Relaxed surfaces of NdTa3O9 (P21/m)

Miller indices refer to the conventional cell with roughly a = 5.4 Å, b = 7.5 Å, c = 8.2 Å, beta = 92.4°. A slab's termination, or an adsorbate's site, needn't be the most stable one. Unless it was free, the lattice is the bulk crystal's, which may come from another functional.

A (10-2) slab (8 Nd, 72 O and 24 Ta atoms), relaxed in r2SCAN:
104
Lattice="7.546 0 0 0 13.2961 0 0 0 28.3286" pbc="T T F"
O 4.25 4.409 7.77
O 7.069 4.409 7.77
O 0.192 1.339 8.127
O 3.581 1.339 8.127
Nd 5.66 2.591 8.413
O 1.887 12.589 8.421
O 0.265 7.224 8.627
O 3.508 7.224 8.627
O 5.66 8.84 8.645
O 5.66 13.195 8.767
O 3.993 10.95 8.899
O 7.326 10.95 8.899
Ta 0.057 12.906 8.953
Ta 3.716 12.906 8.953
O 1.887 4.811 9.179
Ta 3.777 5.438 9.174
Ta 7.542 5.438 9.174
Ta 3.828 9.074 9.241
Ta 7.491 9.074 9.241
O 1.887 9.254 9.223
Nd 1.887 2.434 9.402
O 5.66 5.823 9.742
O 4.106 3.392 10.176
O 7.213 3.392 10.176
O 0.397 0.268 10.642
O 3.376 0.268 10.642
O 4.188 8.767 11.064
O 7.131 8.767 11.064
O 0.268 5.696 11.329
O 3.505 5.696 11.329
O 1.887 3.367 11.732
Nd 5.66 6.747 11.901
Ta 3.82 3.714 12.069
Ta 7.499 3.714 12.069
O 5.66 13.011 12.201
O 5.66 4.372 12.343
O 0.369 11.387 12.292
O 3.405 11.387 12.292
Ta 3.793 0.063 12.649
Ta 7.526 0.063 12.649
O 1.887 8.941 12.572
O 4.124 1.973 12.705
O 7.195 1.973 12.705
Ta 0.063 9.678 12.817
Ta 3.71 9.678 12.817
Nd 1.887 6.448 12.931
O 1.887 0.277 12.982
O 5.66 9.927 13.118
O 4.063 7.621 13.58
O 7.256 7.621 13.58
O 0.438 4.611 13.807
O 3.335 4.611 13.807
O 4.211 12.936 14.522
O 7.108 12.936 14.522
O 0.29 9.926 14.749
O 3.483 9.926 14.749
O 1.887 7.619 15.211
O 5.66 3.973 15.347
Nd 5.66 11.098 15.398
Ta 3.836 7.868 15.511
Ta 7.483 7.868 15.511
O 0.351 2.278 15.624
O 3.422 2.278 15.624
Ta 0.02 4.188 15.68
Ta 3.753 4.188 15.68
O 5.66 8.606 15.757
O 4.142 6.16 16.037
O 7.178 6.16 16.037
O 1.887 13.175 15.986
O 1.887 4.536 16.128
Ta 0.047 0.536 16.26
Ta 3.726 0.536 16.26
Nd 1.887 10.799 16.428
O 5.66 0.884 16.597
O 4.041 11.85 16.999
O 7.278 11.85 16.999
O 0.415 8.779 17.264
O 3.358 8.779 17.264
O 4.17 3.983 17.687
O 7.149 3.983 17.687
O 0.333 0.858 18.153
O 3.44 0.858 18.153
O 1.887 11.723 18.586
Nd 5.66 1.817 18.927
O 5.66 8.293 19.106
Ta 0.055 8.472 19.088
Ta 3.718 8.472 19.088
O 5.66 12.736 19.149
Ta 0.004 12.109 19.154
Ta 3.769 12.109 19.154
Ta 3.83 4.641 19.376
Ta 7.489 4.641 19.376
O 0.22 6.596 19.43
O 3.553 6.596 19.43
O 1.887 4.352 19.562
O 1.887 8.707 19.684
O 4.038 10.322 19.701
O 7.281 10.322 19.701
Nd 1.887 1.659 19.915
O 5.66 4.958 19.908
O 3.965 2.912 20.202
O 7.354 2.912 20.202
O 0.477 13.137 20.559
O 3.296 13.137 20.559

A (102) slab (8 Nd, 72 O and 24 Ta atoms), relaxed in r2SCAN:
104
Lattice="7.546 0 0 0 13.8508 0 0 0 27.9389" pbc="T T F"
O 4.111 13.133 7.608
O 7.208 13.133 7.608
O 1.887 5.948 8.109
O 4.025 7.673 8.393
O 7.294 7.673 8.393
O 0.215 3.844 8.586
O 3.558 3.844 8.586
O 5.66 5.416 8.688
Ta 0.095 5.787 8.804
Ta 3.678 5.787 8.804
O 5.66 9.865 8.836
Nd 1.887 2.205 9.002
O 1.887 9.259 9.025
Ta 3.832 9.344 9.3
Ta 7.488 9.344 9.3
Ta 3.84 13.117 9.314
Ta 7.479 13.117 9.314
O 1.887 13.594 9.326
Nd 5.66 3.078 9.517
O 4.047 1.265 9.796
O 7.272 1.265 9.796
O 0.36 11.24 9.885
O 3.413 11.24 9.885
O 5.66 12.837 10.097
O 0.323 5.884 10.599
O 3.45 5.884 10.599
O 4.107 8.731 11.022
O 7.212 8.731 11.022
O 1.887 1.906 11.325
O 4.216 3.352 11.519
O 7.103 3.352 11.519
Nd 1.887 11.568 11.839
O 0.312 13.376 11.789
O 3.461 13.376 11.789
Ta 0.054 1.442 11.917
Ta 3.719 1.442 11.917
O 5.66 1.078 12.15
O 5.66 5.595 12.233
Ta 3.793 5.048 12.41
Ta 7.526 5.048 12.41
O 1.887 4.667 12.518
Nd 5.66 12.532 12.468
O 1.887 9.192 12.572
Ta 3.786 8.666 12.935
Ta 7.533 8.666 12.935
O 4.063 10.747 13.025
O 7.256 10.747 13.025
O 0.453 6.874 13.278
O 3.32 6.874 13.278
O 5.66 8.411 13.419
O 0.371 1.584 13.748
O 3.402 1.584 13.748
O 4.144 4.357 14.191
O 7.175 4.357 14.191
O 1.887 11.381 14.52
O 4.226 12.918 14.661
O 7.093 12.918 14.661
O 0.29 9.045 14.914
O 3.483 9.045 14.914
Ta 0.013 11.126 15.004
Ta 3.76 11.126 15.004
O 5.66 1.274 15.421
O 5.66 10.6 15.367
Ta 0.02 0.893 15.529
Ta 3.753 0.893 15.529
Nd 1.887 7.26 15.471
O 1.887 0.346 15.705
O 1.887 4.863 15.788
Ta 3.827 4.499 16.022
Ta 7.492 4.499 16.022
O 4.085 6.416 16.15
O 7.234 6.416 16.15
Nd 5.66 8.224 16.1
O 0.443 2.589 16.42
O 3.33 2.589 16.42
O 5.66 4.035 16.614
O 0.334 11.061 16.917
O 3.439 11.061 16.917
O 4.096 0.058 17.34
O 7.223 0.058 17.34
O 1.887 6.955 17.842
O 0.274 4.676 18.142
O 3.499 4.676 18.142
O 4.133 8.552 18.053
O 7.186 8.552 18.053
Nd 1.887 2.863 18.422
O 5.66 6.198 18.613
Ta 0.067 6.675 18.625
Ta 3.706 6.675 18.625
Ta 0.059 10.448 18.639
Ta 3.715 10.448 18.639
Nd 5.66 3.736 18.937
O 5.66 10.533 18.914
Ta 3.868 0.154 19.135
Ta 7.451 0.154 19.135
O 1.887 9.927 19.103
O 1.887 0.525 19.251
O 3.988 2.097 19.353
O 7.331 2.097 19.353
O 0.252 12.119 19.545
O 3.521 12.119 19.545
O 5.66 13.844 19.83
O 0.338 6.659 20.331
O 3.435 6.659 20.331
